Relaxed structures from a DFT study of S on Cu's site at the 1/2⟨110⟩ 60° dislocation in Cu (Fm-3m)

They can include metastable forms and reference structures, such as a clean host or a free molecule. Learned potentials proposed many of the starting structures, and made any amorphous part.

The defect in the dipole's cell (Cu629S), relaxed in PBEsol with the first 423 atoms held:
630
Lattice="38.3183 0 -0.6299 1.134 24.7042 0.6525 0 0 7.559" pbc="T T T"
Cu 37.302 9.267 -0.253
Cu 19.851 2.97 -0.183
Cu 34.447 11.239 -0.177
Cu 31.819 0.883 -0.057
Cu 24.316 2.868 -0.147
Cu 28.772 2.868 -0.083
Cu 25.798 4.902 -0.086
Cu 21.376 4.965 -0.121
Cu 16.905 5.121 -0.135
Cu 22.924 6.986 -0.073
Cu 27.272 6.958 -0.053
Cu 31.613 7.018 -0.056
Cu 18.603 7.118 -0.092
Cu 35.933 7.139 -0.117
Cu 33.022 9.123 -0.106
Cu 36.321 1.027 0.007
Cu 33.232 2.956 -0.027
Cu 37.722 3.107 0.033
Cu 30.205 4.933 -0.049
Cu 34.618 5.036 -0.019
Cu 1.882 7.311 0.271
Cu 34.638 21.572 0.59
Cu 36.044 23.65 0.636
Cu 2.519 1.179 0.718
Cu 0.779 5.183 0.729
Cu 37.773 19.651 0.664
Cu 39.147 21.733 0.676
Cu 3.948 3.23 0.837
Cu 36.519 17.538 0.844
Cu 7.054 1.239 0.867
Cu 38.01 13.446 0.908
Cu 16.083 1.089 0.986
Cu 11.574 1.232 0.953
Cu 8.514 3.272 1.002
Cu 5.376 5.264 1.049
Cu 36.582 11.314 0.997
Cu 35.155 15.408 1.004
Cu 22.087 2.905 1.091
Cu 26.544 2.857 1.143
Cu 17.604 3.058 1.067
Cu 13.071 3.241 1.051
Cu 19.151 5.034 1.129
Cu 14.624 5.216 1.125
Cu 9.965 5.306 1.124
Cu 38.073 7.225 1.056
Cu 35.164 9.186 1.094
Cu 33.741 13.292 1.095
Cu 29.57 0.842 1.157
Cu 34.068 0.947 1.237
Cu 31.001 2.902 1.207
Cu 23.59 4.921 1.154
Cu 28.002 4.907 1.194
Cu 32.408 4.977 1.225
Cu 20.756 7.04 1.176
Cu 25.098 6.959 1.198
Cu 29.444 6.98 1.209
Cu 33.777 7.071 1.185
Cu 16.478 7.215 1.163
Cu 8.213 7.37 1.197
Cu 12.332 7.409 1.169
Cu 30.876 9.075 1.191
Cu 13.807 9.441 1.219
Cu 9.595 9.493 1.25
Cu 32.311 11.181 1.15
Cu 35.471 3.026 1.258
Cu 36.843 5.107 1.274
Cu 5.38 9.435 1.33
Cu 6.79 11.538 1.327
Cu 15.279 11.455 1.26
Cu 11.032 11.574 1.276
Cu 8.23 13.638 1.325
Cu 12.496 13.624 1.302
Cu 9.696 15.72 1.333
Cu 13.987 15.659 1.337
Cu 6.839 17.767 1.347
Cu 3.883 19.775 1.335
Cu 2.234 23.81 1.326
Cu 4.005 7.338 1.35
Cu 2.533 11.462 1.442
Cu 3.964 13.57 1.393
Cu 1.111 15.571 1.445
Cu 5.401 15.675 1.358
Cu 2.503 17.683 1.365
Cu 11.186 17.778 1.36
Cu 8.288 19.837 1.367
Cu 12.703 19.811 1.406
Cu 5.296 21.849 1.355
Cu 9.753 21.882 1.421
Cu 6.732 23.905 1.412
Cu 1.119 9.351 1.524
Cu 14.21 21.822 1.469
Cu 15.713 23.815 1.548
Cu 11.227 23.913 1.505
Cu 0.26 1.11 1.93
Cu 35.528 19.575 1.856
Cu 36.899 21.653 1.904
Cu 33.785 23.576 1.852
Cu 38.3 23.733 1.927
Cu 1.669 3.186 1.986
Cu 38.663 17.619 2.031
Cu 4.785 1.219 2.052
Cu 9.318 1.248 2.18
Cu 13.827 1.177 2.232
Cu 6.231 3.251 2.2
Cu 3.078 5.236 2.17
Cu 38.716 11.397 2.162
Cu 37.29 15.494 2.156
Cu 34.39 17.446 2.242
Cu 19.851 2.97 2.336
Cu 15.343 3.156 2.32
Cu 10.794 3.279 2.294
Cu 37.302 9.267 2.267
Cu 34.447 11.239 2.343
Cu 35.876 13.363 2.262
Cu 24.316 2.868 2.373
Cu 28.772 2.868 2.437
Cu 25.798 4.902 2.434
Cu 21.376 4.965 2.399
Cu 16.905 5.121 2.384
Cu 7.662 5.286 2.365
Cu 12.299 5.29 2.387
Cu 22.924 6.986 2.447
Cu 18.603 7.118 2.427
Cu 35.933 7.139 2.403
Cu 14.389 7.326 2.424
Cu 10.282 7.41 2.438
Cu 33.022 9.123 2.414
Cu 31.819 0.883 2.463
Cu 36.321 1.027 2.526
Cu 33.232 2.956 2.492
Cu 30.205 4.933 2.47
Cu 34.618 5.036 2.501
Cu 27.272 6.958 2.466
Cu 31.613 7.018 2.463
Cu 6.117 7.343 2.503
Cu 15.915 9.339 2.473
Cu 7.49 9.461 2.54
Cu 11.7 9.499 2.49
Cu 13.156 11.537 2.525
Cu 37.722 3.107 2.552
Cu 4.665 11.505 2.634
Cu 8.911 11.566 2.556
Cu 6.098 13.609 2.611
Cu 10.362 13.648 2.569
Cu 7.548 15.706 2.6
Cu 11.843 15.705 2.593
Cu 4.669 17.732 2.61
Cu 13.359 17.744 2.632
Cu 9.011 17.784 2.611
Cu 1.675 19.72 2.579
Cu 6.086 19.815 2.609
Cu 10.493 19.836 2.647
Cu 3.066 21.799 2.589
Cu 7.524 21.876 2.647
Cu 4.482 23.87 2.623
Cu 3.256 9.406 2.669
Cu 1.828 13.517 2.715
Cu 3.254 15.63 2.651
Cu 11.98 21.866 2.709
Cu 8.982 23.918 2.724
Cu 1.882 7.311 2.79
Cu 13.468 23.881 2.791
Cu 34.638 21.572 3.11
Cu 2.519 1.179 3.238
Cu 0.779 5.183 3.249
Cu 37.773 19.651 3.183
Cu 39.147 21.733 3.195
Cu 36.044 23.65 3.156
Cu 7.054 1.239 3.387
Cu 3.948 3.23 3.357
Cu 38.01 13.446 3.427
Cu 36.519 17.538 3.364
Cu 16.083 1.089 3.505
Cu 11.574 1.232 3.472
Cu 8.514 3.272 3.521
Cu 36.582 11.314 3.517
Cu 35.155 15.408 3.524
Cu 22.087 2.905 3.61
Cu 17.604 3.058 3.587
Cu 13.071 3.241 3.571
Cu 19.151 5.034 3.649
Cu 14.624 5.216 3.644
Cu 5.376 5.264 3.569
Cu 9.965 5.306 3.644
Cu 38.073 7.225 3.576
Cu 35.164 9.186 3.614
Cu 33.741 13.292 3.615
Cu 29.57 0.842 3.676
Cu 26.544 2.857 3.662
Cu 31.001 2.902 3.727
Cu 23.59 4.921 3.674
Cu 28.002 4.907 3.713
Cu 32.408 4.977 3.744
Cu 20.756 7.04 3.696
Cu 25.098 6.959 3.718
Cu 29.444 6.98 3.729
Cu 33.777 7.071 3.705
Cu 16.478 7.215 3.683
Cu 8.213 7.37 3.717
Cu 12.332 7.409 3.689
Cu 30.876 9.075 3.711
Cu 13.807 9.441 3.739
Cu 32.311 11.181 3.669
Cu 34.068 0.947 3.757
Cu 35.471 3.026 3.777
Cu 36.843 5.107 3.793
Cu 5.38 9.435 3.849
Cu 9.595 9.493 3.769
Cu 6.79 11.538 3.847
Cu 15.279 11.455 3.779
Cu 11.032 11.574 3.796
Cu 8.23 13.638 3.844
Cu 12.496 13.624 3.822
Cu 2.234 23.81 3.846
Cu 4.005 7.338 3.87
Cu 3.964 13.57 3.913
Cu 5.401 15.675 3.878
Cu 9.696 15.72 3.853
Cu 13.987 15.659 3.857
Cu 2.503 17.683 3.885
Cu 6.839 17.767 3.866
Cu 11.186 17.778 3.88
Cu 3.883 19.775 3.854
Cu 8.288 19.837 3.887
Cu 12.703 19.811 3.925
Cu 5.296 21.849 3.875
Cu 9.753 21.882 3.941
Cu 6.732 23.905 3.932
Cu 1.119 9.351 4.043
Cu 2.533 11.462 3.961
Cu 1.111 15.571 3.965
Cu 14.21 21.822 3.989
Cu 11.227 23.913 4.024
Cu 15.713 23.815 4.068
Cu 0.26 1.11 4.449
Cu 35.528 19.575 4.376
Cu 36.899 21.653 4.424
Cu 33.785 23.576 4.372
Cu 38.3 23.733 4.447
Cu 1.669 3.186 4.505
Cu 38.663 17.619 4.55
Cu 4.785 1.219 4.571
Cu 9.318 1.248 4.7
Cu 6.231 3.251 4.719
Cu 3.078 5.236 4.69
Cu 38.716 11.397 4.681
Cu 37.29 15.494 4.676
Cu 13.827 1.177 4.751
Cu 15.343 3.156 4.84
Cu 10.794 3.279 4.814
Cu 37.302 9.267 4.786
Cu 35.876 13.363 4.781
Cu 34.39 17.446 4.762
Cu 24.316 2.868 4.892
Cu 19.851 2.97 4.856
Cu 21.376 4.965 4.919
Cu 16.905 5.121 4.904
Cu 7.662 5.286 4.885
Cu 12.299 5.29 4.907
Cu 18.603 7.118 4.947
Cu 35.933 7.139 4.922
Cu 14.389 7.326 4.943
Cu 33.022 9.123 4.934
Cu 34.447 11.239 4.862
Cu 31.819 0.883 4.982
Cu 36.321 1.027 5.046
Cu 28.772 2.868 4.956
Cu 33.232 2.956 5.012
Cu 25.798 4.902 4.953
Cu 30.205 4.933 4.99
Cu 34.618 5.036 5.02
Cu 22.924 6.986 4.966
Cu 27.272 6.958 4.986
Cu 31.613 7.018 4.983
Cu 6.117 7.343 5.022
Cu 10.282 7.41 4.958
Cu 15.915 9.339 4.992
Cu 11.7 9.499 5.01
Cu 13.156 11.537 5.045
Cu 37.722 3.107 5.072
Cu 7.49 9.461 5.06
Cu 8.911 11.566 5.076
Cu 6.098 13.609 5.131
Cu 10.362 13.648 5.089
Cu 7.548 15.706 5.12
Cu 11.843 15.705 5.113
Cu 4.669 17.732 5.129
Cu 9.011 17.784 5.13
Cu 1.675 19.72 5.099
Cu 6.086 19.815 5.129
Cu 3.066 21.799 5.109
Cu 4.482 23.87 5.142
Cu 3.256 9.406 5.188
Cu 4.665 11.505 5.153
Cu 1.828 13.517 5.234
Cu 3.254 15.63 5.17
Cu 13.359 17.744 5.151
Cu 10.493 19.836 5.167
Cu 7.524 21.876 5.167
Cu 11.98 21.866 5.229
Cu 8.982 23.918 5.244
Cu 1.882 7.311 5.31
Cu 13.468 23.881 5.311
Cu 34.638 21.571 5.63
Cu 37.773 19.651 5.703
Cu 39.147 21.733 5.715
Cu 36.044 23.65 5.675
Cu 2.519 1.179 5.758
Cu 0.779 5.183 5.768
Cu 7.054 1.239 5.907
Cu 3.948 3.23 5.877
Cu 38.01 13.446 5.947
Cu 36.519 17.538 5.883
Cu 16.083 1.089 6.025
Cu 11.574 1.232 5.992
Cu 8.514 3.272 6.041
Cu 36.582 11.314 6.036
Cu 35.155 15.408 6.043
Cu 22.087 2.905 6.13
Cu 17.604 3.058 6.107
Cu 13.071 3.241 6.09
Cu 5.376 5.264 6.088
Cu 38.073 7.225 6.096
Cu 35.164 9.186 6.133
Cu 33.741 13.292 6.134
Cu 29.57 0.842 6.196
Cu 26.544 2.857 6.182
Cu 31.001 2.902 6.247
Cu 23.59 4.921 6.194
Cu 28.002 4.907 6.233
Cu 19.151 5.034 6.168
Cu 14.624 5.216 6.164
Cu 9.965 5.306 6.164
Cu 20.756 7.04 6.215
Cu 25.098 6.959 6.237
Cu 29.444 6.98 6.249
Cu 33.777 7.071 6.224
Cu 16.478 7.215 6.202
Cu 8.213 7.37 6.236
Cu 12.332 7.409 6.209
Cu 30.876 9.075 6.231
Cu 32.311 11.181 6.189
Cu 34.068 0.947 6.277
Cu 35.471 3.026 6.297
Cu 32.408 4.977 6.264
Cu 36.843 5.107 6.313
Cu 13.807 9.441 6.258
Cu 9.595 9.493 6.289
Cu 15.279 11.455 6.299
Cu 11.032 11.574 6.316
Cu 12.496 13.624 6.342
Cu 4.005 7.338 6.389
Cu 5.38 9.435 6.369
Cu 6.79 11.538 6.367
Cu 3.964 13.57 6.433
Cu 8.23 13.638 6.364
Cu 5.401 15.675 6.397
Cu 9.696 15.72 6.373
Cu 13.987 15.659 6.377
Cu 2.503 17.683 6.404
Cu 6.839 17.767 6.386
Cu 11.186 17.778 6.4
Cu 3.883 19.775 6.374
Cu 8.288 19.837 6.406
Cu 12.703 19.811 6.445
Cu 5.296 21.849 6.395
Cu 2.234 23.81 6.365
Cu 2.533 11.462 6.481
Cu 1.111 15.571 6.484
Cu 14.21 21.822 6.509
Cu 9.753 21.882 6.461
Cu 6.732 23.905 6.452
Cu 11.227 23.913 6.544
Cu 1.119 9.351 6.563
Cu 15.713 23.815 6.588
Cu 35.528 19.575 6.895
Cu 36.899 21.653 6.944
Cu 33.785 23.576 6.892
Cu 0.26 1.11 6.969
Cu 1.669 3.186 7.025
Cu 38.3 23.733 6.966
Cu 4.785 1.219 7.091
Cu 38.663 17.619 7.07
Cu 9.318 1.248 7.22
Cu 6.231 3.251 7.239
Cu 3.078 5.236 7.209
Cu 38.716 11.397 7.201
Cu 37.29 15.494 7.196
Cu 13.827 1.177 7.271
Cu 10.794 3.279 7.334
Cu 35.876 13.363 7.301
Cu 34.39 17.446 7.281
Cu 15.343 3.156 7.359
Cu 7.662 5.286 7.405
Cu 12.299 5.29 7.426
Cu 6.117 7.343 7.542
Cu 14.389 7.326 7.463
Cu 10.282 7.41 7.478
Cu 15.915 9.339 7.512
Cu 11.7 9.499 7.53
Cu 7.49 9.461 7.58
Cu 13.156 11.537 7.565
Cu 8.911 11.566 7.595
Cu 10.362 13.648 7.61
Cu 7.548 15.706 7.64
Cu 11.843 15.705 7.633
Cu 4.669 17.732 7.649
Cu 1.675 19.72 7.619
Cu 6.086 19.815 7.648
Cu 3.066 21.799 7.628
Cu 3.256 9.406 7.708
Cu 4.665 11.505 7.673
Cu 6.098 13.609 7.651
Cu 3.254 15.63 7.69
Cu 13.359 17.744 7.671
Cu 9.011 17.784 7.651
Cu 10.493 19.836 7.686
Cu 7.524 21.876 7.688
Cu 11.98 21.866 7.75
Cu 4.482 23.87 7.662
Cu 1.828 13.517 7.754
Cu 8.982 23.918 7.763
Cu 13.468 23.881 7.83
Cu 18.338 0.994 -0.262
Cu 22.832 0.849 -0.228
Cu 27.319 0.824 -0.155
Cu 30.177 11.139 -0.064
Cu 31.609 13.244 -0.092
Cu 24.435 9.024 -0.038
Cu 28.73 9.04 -0.048
Cu 20.152 9.137 -0.045
Cu 25.913 11.087 -0.018
Cu 21.647 11.159 -0.005
Cu 23.118 13.186 0.026
Cu 27.366 13.175 -0.008
Cu 28.783 15.286 0.004
Cu 30.15 17.399 0.033
Cu 24.571 15.22 0.055
Cu 25.959 17.342 0.113
Cu 21.87 17.387 0.131
Cu 24.032 19.464 0.19
Cu 28.669 19.464 0.209
Cu 20.953 21.573 0.247
Cu 25.523 21.458 0.269
Cu 22.475 23.549 0.33
Cu 33.242 19.514 0.439
Cu 30.087 21.497 0.385
Cu 26.988 23.494 0.39
Cu 31.525 23.53 0.527
Cu 20.59 0.905 1.013
Cu 25.074 0.824 1.061
Cu 26.583 9.02 1.221
Cu 22.289 9.066 1.219
Cu 18.027 9.229 1.211
Cu 23.779 11.102 1.248
Cu 28.046 11.106 1.225
Cu 29.483 13.211 1.218
Cu 30.892 15.312 1.211
Cu 32.264 17.402 1.167
Cu 19.517 11.243 1.256
Cu 25.244 13.159 1.272
Cu 20.99 13.256 1.297
Cu 16.751 13.47 1.3
Cu 22.455 15.261 1.338
Cu 26.674 15.254 1.292
Cu 18.241 15.485 1.341
Cu 28.038 17.382 1.347
Cu 23.914 17.317 1.419
Cu 19.793 17.5 1.388
Cu 15.525 17.684 1.384
Cu 26.371 19.441 1.442
Cu 21.686 19.506 1.433
Cu 17.141 19.687 1.431
Cu 30.943 19.481 1.538
Cu 23.236 21.485 1.51
Cu 18.694 21.663 1.493
Cu 27.804 21.476 1.574
Cu 24.731 23.499 1.613
Cu 20.217 23.633 1.575
Cu 29.255 23.508 1.711
Cu 32.365 21.517 1.752
Cu 22.832 0.847 2.291
Cu 18.338 0.994 2.257
Cu 27.319 0.823 2.365
Cu 31.609 13.244 2.427
Cu 33.02 15.344 2.381
Cu 24.434 9.027 2.482
Cu 28.731 9.038 2.472
Cu 20.151 9.135 2.475
Cu 25.914 11.088 2.499
Cu 30.177 11.14 2.455
Cu 21.645 11.154 2.515
Cu 17.398 11.351 2.516
Cu 23.116 13.175 2.546
Cu 27.364 13.18 2.511
Cu 28.776 15.29 2.523
Cu 18.869 13.362 2.557
Cu 14.626 13.561 2.56
Cu 24.571 15.226 2.574
Cu 20.345 15.371 2.599
Cu 16.122 15.584 2.602
Cu 25.975 17.341 2.637
Cu 30.14 17.4 2.553
Cu 21.857 17.387 2.654
Cu 17.68 17.601 2.651
Cu 24.034 19.445 2.698
Cu 28.659 19.461 2.726
Cu 19.393 19.599 2.693
Cu 14.917 19.76 2.681
Cu 16.447 21.751 2.743
Cu 25.522 21.462 2.793
Cu 20.958 21.564 2.759
Cu 17.962 23.728 2.821
Cu 30.085 21.495 2.904
Cu 22.477 23.541 2.852
Cu 26.988 23.493 2.909
Cu 33.243 19.514 2.959
Cu 31.524 23.529 3.046
Cu 20.589 0.906 3.531
Cu 25.073 0.823 3.58
Cu 26.583 9.02 3.74
Cu 22.288 9.065 3.739
Cu 18.027 9.229 3.731
Cu 28.045 11.104 3.743
Cu 29.483 13.21 3.737
Cu 30.893 15.311 3.727
Cu 32.263 17.402 3.682
Cu 23.779 11.099 3.772
Cu 19.517 11.243 3.775
Cu 25.246 13.147 3.786
Cu 20.988 13.257 3.811
Cu 16.752 13.471 3.819
Cu 22.455 15.265 3.844
Cu 26.675 15.254 3.818
Cu 18.242 15.487 3.865
Cu 23.917 17.305 3.875
Cu 28.039 17.382 3.88
Cu 19.795 17.503 3.921
Cu 15.526 17.683 3.901
Cu 17.143 19.687 3.949
Cu 26.369 19.439 3.961
Cu 21.68 19.507 3.956
Cu 23.236 21.479 4.034
Cu 18.694 21.663 4.011
Cu 30.944 19.482 4.057
Cu 27.802 21.475 4.092
Cu 24.729 23.498 4.134
Cu 20.217 23.634 4.092
Cu 29.255 23.507 4.23
Cu 32.367 21.517 4.271
Cu 22.833 0.849 4.811
Cu 18.338 0.993 4.777
Cu 27.318 0.823 4.884
Cu 31.609 13.244 4.947
Cu 33.019 15.345 4.901
Cu 24.435 9.024 5.002
Cu 28.73 9.039 4.991
Cu 20.151 9.136 4.994
Cu 25.913 11.085 5.022
Cu 30.177 11.139 4.975
Cu 21.644 11.158 5.034
Cu 17.398 11.351 5.036
Cu 27.365 13.173 5.028
Cu 28.784 15.285 5.042
Cu 23.116 13.181 5.065
Cu 18.871 13.365 5.076
Cu 14.627 13.561 5.08
Cu 24.578 15.191 5.077
Cu 20.355 15.377 5.119
Cu 16.121 15.583 5.122
Cu 30.151 17.398 5.073
Cu 25.954 17.334 5.161
Cu 21.876 17.389 5.177
Cu 17.669 17.601 5.171
Cu 24.028 19.446 5.21
Cu 28.673 19.464 5.244
Cu 19.382 19.602 5.21
Cu 14.917 19.76 5.2
Cu 25.514 21.453 5.315
Cu 20.953 21.576 5.272
Cu 16.446 21.752 5.263
Cu 17.962 23.728 5.341
Cu 30.09 21.498 5.422
Cu 22.477 23.55 5.371
Cu 26.983 23.492 5.428
Cu 33.242 19.514 5.479
Cu 31.527 23.531 5.565
Cu 25.073 0.824 6.1
Cu 20.589 0.909 6.052
Cu 30.893 15.311 6.249
Cu 32.266 17.402 6.205
Cu 26.583 9.019 6.26
Cu 22.288 9.065 6.259
Cu 18.027 9.23 6.251
Cu 23.779 11.1 6.29
Cu 28.045 11.105 6.264
Cu 19.518 11.246 6.295
Cu 25.244 13.154 6.313
Cu 29.483 13.209 6.257
Cu 20.989 13.258 6.334
Cu 16.752 13.47 6.339
Cu 26.686 15.24 6.333
Cu 22.458 15.254 6.367
Cu 18.242 15.486 6.383
S 23.913 17.446 6.449
Cu 28.045 17.381 6.391
Cu 19.789 17.505 6.433
Cu 15.521 17.683 6.422
Cu 21.612 19.539 6.477
Cu 26.426 19.465 6.48
Cu 17.141 19.686 6.469
Cu 23.224 21.482 6.55
Cu 18.693 21.664 6.532
Cu 30.944 19.481 6.578
Cu 27.82 21.492 6.613
Cu 20.218 23.633 6.613
Cu 24.727 23.5 6.652
Cu 32.365 21.517 6.791
Cu 29.26 23.513 6.75
Cu 33.019 15.345 7.421
Cu 17.397 11.35 7.556
Cu 18.87 13.363 7.598
Cu 14.627 13.561 7.6
Cu 20.355 15.373 7.638
Cu 16.12 15.583 7.641
Cu 17.669 17.6 7.689
Cu 19.381 19.601 7.738
Cu 14.916 19.76 7.719
Cu 16.446 21.752 7.783
Cu 17.962 23.728 7.861
